Relaxed surfaces of Sc3Ni7B2 (P63/mmc)

Miller indices refer to the conventional cell with roughly a = 4.9 Å, c = 13.7 Å. A slab's termination, or an adsorbate's site, needn't be the most stable one. Unless it was free, the lattice is the bulk crystal's, which may come from another functional.

A (10-15) slab (20 B, 70 Ni and 30 Sc atoms), relaxed in r2SCAN with the first 45 atoms held:
120
Lattice="4.8859 0 0 2.4429 25.2718 0 0 0 26.941" pbc="T T F"
Ni 1.218 9.254 11.306
Ni 3.668 9.254 11.306
Sc 4.886 11.812 11.349
Ni 3.661 14.366 11.394
Ni 6.111 14.366 11.394
Sc 2.443 16.996 11.547
B 2.443 23.857 11.735
B 2.443 10.631 12.12
Ni 4.886 20.707 12.079
Ni 4.886 0.548 12.167
Ni 2.443 4.018 12.313
Ni 4.886 7.488 12.46
Ni 2.443 12.6 12.548
B 4.886 22.677 12.506
B 4.886 9.45 12.892
Sc 4.886 16.312 13.079
Ni 3.668 18.942 13.232
Ni 6.104 18.942 13.232
Sc 2.443 21.496 13.278
Ni 3.661 24.054 13.321
Ni 6.111 24.054 13.321
Sc 2.443 1.408 13.476
Sc 4.886 3.086 13.465
Ni 2.443 14.883 13.47
Ni 1.225 5.712 13.62
Ni 3.661 5.712 13.62
Sc 2.443 8.27 13.663
Ni 1.218 10.824 13.709
Ni 3.668 10.824 13.709
Sc 4.886 13.453 13.861
B 4.886 20.315 14.049
B 4.886 7.089 14.435
Ni 2.443 17.165 14.393
Ni 4.886 22.277 14.481
Ni 4.886 0.476 14.628
Ni 2.443 3.946 14.774
B 2.443 19.134 14.821
Ni 4.886 9.058 14.862
B 2.443 5.908 15.206
Sc 2.443 12.77 15.394
Ni 3.661 15.399 15.547
Ni 6.111 15.399 15.547
Sc 4.886 17.954 15.592
Ni 3.668 20.511 15.635
Ni 6.104 20.511 15.635
Ni 2.443 2.694 7.658
B 2.443 4.578 8.044
Ni 4.886 14.796 8.045
B 4.886 16.685 8.368
Sc 4.886 3.22 8.518
Sc 4.886 23.433 8.469
Ni 1.244 0.715 8.668
Ni 3.642 0.715 8.668
Ni 1.191 5.842 8.92
Ni 3.695 5.842 8.92
Sc 2.443 8.288 8.935
Sc 4.886 10.342 8.888
Sc 2.443 15.33 8.908
Ni 2.443 21.761 8.945
Ni 3.679 12.816 9.064
Ni 6.093 12.816 9.064
Sc 4.886 20.331 9.113
Ni 3.607 17.908 9.188
Ni 6.165 17.908 9.188
B 2.443 2.058 9.454
Ni 2.443 24.189 9.733
B 4.886 14.177 9.834
Ni 2.443 4.041 9.905
Ni 4.886 7.694 9.857
Ni 2.443 10.962 10.067
B 4.886 0.911 10.187
Ni 4.886 16.161 10.303
B 2.443 12.955 10.57
Sc 2.443 19.905 10.814
Ni 3.674 22.474 10.903
Ni 6.097 22.474 10.903
Ni 1.217 2.31 11.028
Ni 3.669 2.31 11.028
Sc 4.886 25.009 10.969
Sc 4.886 4.874 11.126
Sc 2.443 6.578 11.242
Ni 4.886 18.453 11.166
Ni 4.886 11.313 15.779
Sc 2.443 23.121 15.763
Sc 4.886 24.867 15.805
Ni 1.227 2.178 15.912
Ni 3.659 2.178 15.912
Sc 4.886 4.752 15.976
Ni 1.211 7.29 16.039
Ni 3.675 7.29 16.039
Sc 2.443 9.861 16.126
B 2.443 16.756 16.374
Ni 4.886 13.611 16.642
B 2.443 3.579 16.754
Ni 2.443 18.732 16.767
Ni 4.886 0.442 17.035
B 4.886 15.607 17.113
Ni 4.886 22.087 17.063
Ni 2.443 5.573 17.208
B 4.886 2.427 17.485
Sc 4.886 9.437 17.831
Ni 1.28 11.861 17.755
Ni 3.606 11.861 17.755
Ni 3.672 16.972 17.907
Ni 6.1 16.972 17.907
Ni 2.443 8.003 17.996
Sc 2.443 14.451 18.023
Ni 3.698 23.916 18.034
Ni 6.074 23.916 18.034
Sc 2.443 21.379 18.132
Sc 4.886 19.432 18.206
Ni 1.2 3.771 18.272
Ni 3.686 3.771 18.272
Sc 2.443 1.268 18.409
Sc 4.886 6.333 18.471
B 4.886 13.083 18.572
Ni 4.886 14.973 18.9
B 2.443 25.179 18.896
Ni 2.443 18.937 19.055
Ni 4.886 1.79 19.279

A (11-23) slab (20 B, 70 Ni and 30 Sc atoms), relaxed in r2SCAN with the first 47 atoms held:
120
Lattice="8.4626 0 0 4.2313 15.6453 0 0 0 26.0372" pbc="T T F"
Ni 7.057 2.032 11.033
Ni 3.528 9.853 11.036
Ni 7.76 9.857 11.03
Sc 11.284 12.614 11.113
B 4.231 8.015 11.44
B 7.052 8.015 11.44
Sc 9.873 8.015 11.44
Sc 2.821 3.416 11.767
Ni 3.528 6.176 11.844
Ni 7.057 13.997 11.847
Ni 7.76 6.173 11.85
Ni 8.463 3.817 11.98
Ni 0.703 1.462 12.109
Ni 4.934 1.458 12.116
Ni 5.637 9.283 12.112
Sc 5.642 4.219 12.192
B 5.642 15.265 12.519
B 8.463 15.265 12.519
Sc 11.284 15.265 12.519
Sc 9.873 10.666 12.846
Ni 9.869 5.603 12.926
Ni 4.934 13.423 12.929
Ni 9.166 13.427 12.923
Ni 4.231 11.068 13.059
Ni 2.825 0.888 13.191
Ni 3.528 8.712 13.188
Ni 7.76 8.709 13.195
Sc 7.052 11.469 13.272
B 2.821 6.87 13.598
Sc 5.642 6.87 13.598
B 8.463 6.87 13.598
Sc 7.052 2.271 13.925
Ni 3.528 5.029 14.009
Ni 7.76 5.032 14.002
Ni 11.288 12.853 14.005
Ni 4.231 2.673 14.138
Ni 0.703 0.314 14.274
Ni 4.934 0.317 14.267
Ni 9.869 8.138 14.271
Sc 1.41 3.074 14.351
B 4.231 14.121 14.677
Sc 7.052 14.121 14.677
B 9.873 14.121 14.677
Sc 5.642 9.522 15.004
Ni 5.637 4.458 15.084
Ni 4.934 12.283 15.081
Ni 9.166 12.279 15.088
Sc 2.787 5.584 7.493
Ni 3.817 8.306 7.631
Ni 7.554 8.457 7.638
Ni 2.79 0.857 7.723
Ni 5.015 3.847 7.893
Ni 8.505 6.114 7.858
Sc 5.773 6.498 7.859
Ni 9.06 3.876 7.964
B 4.318 1.97 8.127
B 1.286 2 8.159
Sc 7.015 1.673 8.268
Sc 9.85 12.952 8.554
Sc 6.822 13.867 8.598
Ni 4.866 0.107 8.654
Ni 0.7 0.154 8.677
Ni 9.862 8.036 8.678
Ni 2.814 3.177 8.764
Ni 7.668 11.157 8.93
Ni 4.211 13.308 8.897
Ni 3.638 11.092 8.984
B 2.905 9.23 9.19
B 8.362 9.306 9.169
Sc 5.638 9.153 9.327
Sc 7.047 4.485 9.613
Ni 3.514 7.317 9.701
Ni 7.75 7.376 9.71
Ni 11.278 15.098 9.72
Ni 4.203 4.969 9.816
Ni 9.878 10.408 9.833
Ni 4.946 2.594 9.936
Ni 9.144 2.585 9.966
Sc 9.849 5.392 10.047
Sc 2.836 0.729 10.343
B 5.645 0.761 10.364
B 8.442 0.764 10.383
Sc 5.699 11.883 10.66
Ni 5.638 6.734 10.776
Ni 9.168 14.55 10.767
Ni 4.949 14.587 10.778
Ni 8.487 12.236 10.87
Ni 8.442 9.907 15.235
Ni 3.512 7.554 15.33
Ni 7.751 7.609 15.336
Ni 11.289 15.426 15.31
Sc 11.243 10.337 15.453
B 4.224 5.704 15.746
B 7.037 5.759 15.739
Sc 9.856 5.784 15.741
Ni 8.482 1.644 16.127
Ni 3.65 3.774 16.25
Sc 2.636 1.068 16.347
Ni 7.639 3.879 16.282
Ni 7.054 11.709 16.285
Ni 5.632 7.092 16.373
Ni 4.939 14.767 16.375
Ni 9.113 14.753 16.384
Sc 5.715 1.779 16.48
Sc 11.252 13.19 16.752
B 5.539 12.916 16.872
B 8.566 12.893 16.917
Ni 1.372 3.482 17.133
Ni 4.849 11.038 17.087
Ni 4.215 8.85 17.211
Ni 9.252 11.017 17.15
Ni 7.043 14.05 17.298
Ni 3.546 6.423 17.446
Sc 10.057 8.337 17.433
Ni 7.794 6.51 17.456
Sc 7.041 9.225 17.583
Sc 5.675 4.951 17.737
B 2.848 4.622 17.773
B 8.417 4.702 17.83
Ni 9.892 5.754 18.354

A (20-21) slab (20 B, 70 Ni and 30 Sc atoms), relaxed in r2SCAN with the first 50 atoms held:
120
Lattice="4.8859 0 0 2.4429 27.967 0 0 0 27.0906" pbc="T T F"
Sc 2.443 6.214 11.391
Sc 4.886 16.226 11.497
Ni 4.886 7.761 11.633
Ni 3.661 21.746 11.626
Ni 6.111 21.746 11.626
Ni 1.218 3.66 11.716
Ni 3.668 3.66 11.716
Ni 2.443 17.645 11.71
Ni 2.443 26.687 11.671
Sc 2.443 9.181 11.845
Sc 4.886 19.192 11.951
Ni 4.886 10.598 12.067
Ni 3.661 24.583 12.06
Ni 6.111 24.583 12.06
B 4.886 2.135 12.194
Sc 2.443 12.147 12.299
B 4.886 23.057 12.542
Ni 4.886 5.551 12.717
B 2.443 16.012 12.891
Sc 4.886 26.922 13.134
B 4.886 8.967 13.24
Ni 4.886 0.504 13.367
Ni 3.668 14.487 13.373
Ni 6.104 14.487 13.373
Sc 2.443 19.877 13.483
Sc 2.443 1.922 13.588
Ni 1.218 7.442 13.717
Ni 3.668 7.442 13.717
Ni 4.886 21.425 13.724
Ni 4.886 3.341 13.801
Ni 4.886 12.383 13.762
Ni 3.668 17.324 13.807
Ni 6.104 17.324 13.807
Sc 2.443 22.844 13.937
Sc 2.443 4.889 14.042
Ni 1.218 10.279 14.152
Ni 3.668 10.279 14.152
Ni 4.886 24.262 14.158
B 4.886 15.799 14.285
Sc 2.443 25.811 14.391
B 2.443 8.754 14.634
Ni 4.886 19.215 14.808
B 4.886 1.709 14.982
Sc 2.443 12.619 15.225
B 4.886 22.631 15.331
Ni 1.225 0.183 15.464
Ni 3.661 0.183 15.464
Ni 4.886 14.168 15.458
Sc 4.886 5.574 15.574
Sc 2.443 15.585 15.679
Ni 2.443 8.517 7.516
Ni 2.443 11.185 7.848
Sc 4.886 9.623 7.851
Sc 4.886 12.791 8.136
Ni 2.443 6.198 8.768
B 4.886 16.619 8.898
B 2.443 9.666 8.994
Ni 3.688 15.156 9.25
Ni 6.083 15.156 9.25
Sc 4.886 20.406 9.296
Ni 2.443 13.04 9.53
Ni 2.443 22.062 9.55
Sc 4.886 5.661 9.604
Ni 1.25 8.099 9.598
Ni 3.636 8.099 9.598
Sc 4.886 2.49 9.677
Ni 2.443 4.074 9.661
Ni 3.689 17.908 9.678
Ni 6.083 17.908 9.678
Sc 4.886 23.464 9.917
Ni 1.212 10.968 9.951
Ni 3.673 10.968 9.951
Ni 2.443 24.912 9.99
B 2.443 16.431 10.09
Sc 4.886 26.574 10.237
B 4.886 9.423 10.446
Ni 2.443 19.852 10.588
B 2.443 2.347 10.657
Sc 4.886 13.281 11.01
B 2.443 23.293 11.02
Ni 1.252 0.857 11.295
Ni 3.634 0.857 11.295
Ni 2.443 14.793 11.282
Ni 2.443 7.118 15.801
Ni 1.221 3.039 15.921
Ni 3.665 3.039 15.921
Ni 4.886 17.048 15.87
Ni 3.664 21.115 15.878
Ni 6.108 21.115 15.878
Ni 4.886 26.026 15.887
Sc 4.886 8.558 15.98
Sc 2.443 18.485 16.042
Ni 2.443 9.999 16.234
Ni 3.641 23.894 16.19
Ni 6.131 23.894 16.19
B 2.443 1.481 16.506
Sc 4.886 11.501 16.528
B 2.443 22.432 16.574
Ni 2.443 4.928 16.947
B 4.886 15.381 17.049
Sc 2.443 26.176 17.287
B 2.443 8.36 17.426
Sc 4.886 19.276 17.513
Ni 4.886 27.828 17.535
Sc 4.886 1.311 17.615
Ni 3.672 13.914 17.57
Ni 6.1 13.914 17.57
Ni 1.197 6.884 17.833
Ni 3.689 6.884 17.833
Ni 3.634 16.659 17.868
Ni 6.138 16.659 17.868
Ni 2.443 2.708 17.984
Ni 2.443 11.774 17.963
Sc 4.886 4.374 18.231
Ni 1.198 9.645 18.252
Ni 3.688 9.645 18.252
B 2.443 15.209 18.48
B 4.886 8.182 18.597
Sc 4.886 12.227 19.343
Ni 2.443 13.563 19.555

A (0001) slab (8 B, 28 Ni and 12 Sc atoms), relaxed in r2SCAN:
48
Lattice="4.8859 0 0 0 8.4626 0 0 0 28.7225" pbc="T T F"
Ni 0 8.408 7.545
Sc 2.443 1.158 7.947
Sc 0 5.866 7.995
Ni 1.225 3.533 9.442
Ni 3.661 3.533 9.442
Ni 0 1.408 9.471
Ni 2.443 5.636 9.46
Ni 1.22 7.753 9.518
Ni 3.666 7.753 9.518
B 2.443 4.227 10.848
B 0 0.013 10.92
Sc 2.443 1.443 10.888
B 0 2.837 10.864
Sc 0 5.609 10.907
B 2.443 7.025 10.904
Ni 0 1.419 12.337
Ni 1.228 3.528 12.333
Ni 3.658 3.528 12.333
Ni 2.443 5.625 12.348
Ni 1.222 7.758 12.345
Ni 3.664 7.758 12.345
Sc 2.443 1.392 13.9
Sc 0 5.661 13.895
Ni 0 0.007 14.357
Ni 2.443 4.224 14.366
Sc 0 2.839 14.823
Sc 2.443 7.033 14.828
Ni 1.215 0.703 16.39
Ni 3.671 0.703 16.39
Ni 2.443 2.812 16.385
Ni 1.221 4.936 16.377
Ni 3.665 4.936 16.377
Ni 0 7.069 16.375
Sc 0 2.788 17.834
B 2.443 4.218 17.802
B 0 5.669 17.818
Sc 2.443 7.085 17.815
B 0 0.004 17.875
B 2.443 1.394 17.859
Ni 1.223 4.94 19.204
Ni 3.663 4.94 19.204
Ni 1.218 0.699 19.28
Ni 3.668 0.699 19.28
Ni 2.443 2.823 19.252
Ni 0 7.058 19.262
Sc 2.443 6.828 20.727
Sc 0 3.073 20.775
Ni 2.443 4.286 21.178

A (11-23) slab (20 B, 70 Ni and 30 Sc atoms), relaxed in r2SCAN with the first 47 atoms held:
120
Lattice="8.4626 0 0 4.2313 15.6453 0 0 0 26.0372" pbc="T T F"
Ni 7.76 9.857 10.949
Ni 7.057 2.032 10.953
Ni 3.528 9.853 10.956
Sc 11.284 12.614 11.033
B 4.231 8.015 11.36
B 7.052 8.015 11.36
Sc 9.873 8.015 11.36
Sc 2.821 3.416 11.686
Ni 3.528 6.176 11.763
Ni 7.76 6.173 11.77
Ni 7.057 13.997 11.767
Ni 8.463 3.817 11.899
Ni 0.703 1.462 12.029
Ni 4.934 1.458 12.035
Ni 5.637 9.283 12.032
Sc 5.642 4.219 12.112
B 5.642 15.265 12.439
B 8.463 15.265 12.439
Sc 11.284 15.265 12.439
Ni 9.869 5.603 12.846
Sc 9.873 10.666 12.766
Ni 4.934 13.423 12.849
Ni 9.166 13.427 12.842
Ni 4.231 11.068 12.978
Ni 2.825 0.888 13.111
Ni 3.528 8.712 13.108
Ni 7.76 8.709 13.114
Sc 7.052 11.469 13.191
B 2.821 6.87 13.518
Sc 5.642 6.87 13.518
B 8.463 6.87 13.518
Sc 7.052 2.271 13.845
Ni 3.528 5.029 13.928
Ni 7.76 5.032 13.922
Ni 11.288 12.853 13.925
Ni 4.231 2.673 14.058
Ni 0.703 0.314 14.194
Ni 4.934 0.317 14.187
Ni 9.869 8.138 14.19
Sc 1.41 3.074 14.271
B 4.231 14.121 14.597
Sc 7.052 14.121 14.597
B 9.873 14.121 14.597
Sc 5.642 9.522 14.924
Ni 5.637 4.458 15.004
Ni 4.934 12.283 15.001
Ni 9.166 12.279 15.008
Ni 2.808 0.766 7.685
Ni 5.061 3.636 7.882
B 4.339 1.853 8.089
Sc 6.972 1.677 8.278
B 1.386 1.892 8.266
Sc 9.87 12.924 8.466
Ni 4.883 0.02 8.588
Ni 0.673 0.1 8.584
Sc 6.839 13.811 8.6
Ni 9.887 8.096 8.738
Ni 4.229 13.311 8.825
Ni 2.845 3.042 8.862
Ni 7.671 11.124 8.888
Ni 3.618 11.113 8.953
B 8.362 9.252 9.119
B 2.926 9.236 9.16
Sc 5.677 8.952 9.28
Sc 6.945 4.735 9.469
Sc 1.613 5.423 9.689
Ni 3.529 7.386 9.657
Ni 7.82 7.393 9.657
Ni 11.284 15.083 9.656
Ni 9.064 2.716 9.814
Ni 4.23 4.911 9.819
Ni 9.872 10.434 9.752
Ni 4.967 2.601 9.91
Sc 2.839 0.715 10.282
B 5.651 0.731 10.301
B 8.463 0.801 10.278
Sc 5.681 11.803 10.584
Ni 5.641 6.72 10.729
Ni 9.172 14.525 10.695
Ni 4.947 14.6 10.703
Ni 8.481 12.226 10.805
Ni 8.442 9.9 15.164
Ni 3.515 7.552 15.258
Ni 7.755 7.588 15.268
Ni 11.288 15.398 15.275
Sc 11.223 10.249 15.375
B 4.254 5.729 15.651
B 7.049 5.73 15.672
Sc 9.854 5.775 15.687
Sc 2.826 1.082 15.981
Ni 3.542 3.916 16.068
Ni 7.745 3.894 16.097
Ni 8.496 1.5 16.248
Ni 7.068 11.727 16.2
Ni 5.646 7.044 16.316
Ni 9.183 14.77 16.319
Sc 5.611 2.042 16.392
Ni 4.883 14.752 16.433
Sc 11.292 12.973 16.702
B 5.598 12.92 16.789
B 8.579 12.828 16.868
Ni 4.88 11.012 16.997
Ni 4.244 8.819 17.147
Ni 9.277 10.982 17.106
Ni 1.41 3.337 17.269
Ni 7.074 14.121 17.295
Ni 3.527 6.34 17.357
Ni 7.825 6.39 17.382
Sc 10.113 8.276 17.453
Sc 7.095 9.184 17.478
Sc 5.681 4.836 17.771
B 2.943 4.502 17.88
B 8.364 4.527 17.913
Sc 6.863 0.06 18.11
Ni 3.624 2.627 18.069
Ni 7.667 2.647 18.147
Ni 4.21 0.395 18.164
Ni 9.897 5.642 18.311
Ni 9.373 13.708 18.381
Sc 1.47 1.083 18.53

A (10-14) slab (16 B, 56 Ni and 24 Sc atoms), relaxed in r2SCAN:
96
Lattice="4.8859 0 0 0 21.8524 0 0 0 26.4981" pbc="T T F"
Sc 2.443 0.684 7.571
Ni 1.181 20.322 7.876
Ni 3.705 20.322 7.876
Sc 0 17.556 8.097
B 0 0.048 8.241
Ni 0 2.02 8.642
Sc 2.443 5.963 8.619
Ni 1.236 8.511 8.783
Ni 3.65 8.511 8.783
Ni 2.443 18.632 9.037
Ni 0 4.287 9.224
B 2.443 9.955 9.258
B 2.443 20.636 9.325
Ni 0 15.15 9.408
Ni 2.443 11.942 9.536
Sc 2.443 2.997 9.703
Ni 0 6.721 9.839
Ni 1.229 0.325 9.893
Ni 3.657 0.325 9.893
B 0 8.735 10.247
Sc 0 19.63 10.19
Sc 2.443 14.662 10.293
Ni 1.209 17.097 10.439
Ni 3.677 17.097 10.439
Sc 0 12.688 10.534
Ni 1.213 10.229 10.787
Ni 3.673 10.229 10.787
Sc 2.443 7.658 11.01
B 2.443 18.562 11.033
Ni 1.226 5.124 11.164
Ni 3.66 5.124 11.164
Sc 0 2.49 11.323
Ni 2.443 20.576 11.314
B 0 6.596 11.85
Ni 0 15.457 11.769
Ni 2.443 1.106 11.891
Ni 2.443 12.068 11.872
B 0 17.443 11.989
Ni 0 8.603 12.199
Sc 0 21.576 12.446
Ni 2.443 3.481 12.52
Ni 1.224 18.905 12.622
Ni 3.662 18.905 12.622
B 2.443 5.5 12.729
Sc 2.443 16.332 12.87
Ni 1.231 13.828 13.052
Ni 3.655 13.828 13.052
Sc 0 11.226 13.202
Sc 2.443 9.538 13.296
Ni 1.212 6.936 13.446
Ni 3.673 6.936 13.446
Sc 0 4.432 13.628
B 0 15.264 13.769
Ni 1.219 1.859 13.876
Ni 3.667 1.859 13.876
Ni 0 17.282 13.979
Sc 2.443 21.041 14.052
Ni 2.443 12.161 14.299
B 2.443 3.321 14.509
Ni 0 8.696 14.627
B 2.443 14.167 14.648
Ni 0 19.658 14.607
Ni 2.443 5.307 14.729
Ni 0 0.187 15.184
Sc 2.443 18.274 15.175
Ni 1.217 15.639 15.334
Ni 3.669 15.639 15.334
B 0 2.202 15.466
Sc 0 13.106 15.488
Ni 1.23 10.535 15.711
Ni 3.656 10.535 15.711
Sc 2.443 8.076 15.964
Ni 1.234 3.667 16.059
Ni 3.652 3.667 16.059
Sc 0 6.102 16.205
Sc 2.443 1.133 16.308
B 2.443 12.029 16.251
Ni 1.214 20.439 16.606
Ni 3.672 20.439 16.606
Ni 2.443 14.043 16.659
Sc 0 17.767 16.795
Ni 0 8.822 16.962
Ni 2.443 5.613 17.09
B 0 0.128 17.173
B 0 10.809 17.24
Ni 2.443 16.477 17.274
Ni 0 2.132 17.461
Ni 1.207 12.253 17.716
Ni 3.679 12.253 17.716
Sc 0 14.801 17.879
Ni 2.443 18.744 17.856
B 2.443 20.716 18.257
Sc 2.443 3.208 18.401
Ni 1.262 0.442 18.622
Ni 3.624 0.442 18.622
Sc 0 20.08 18.927
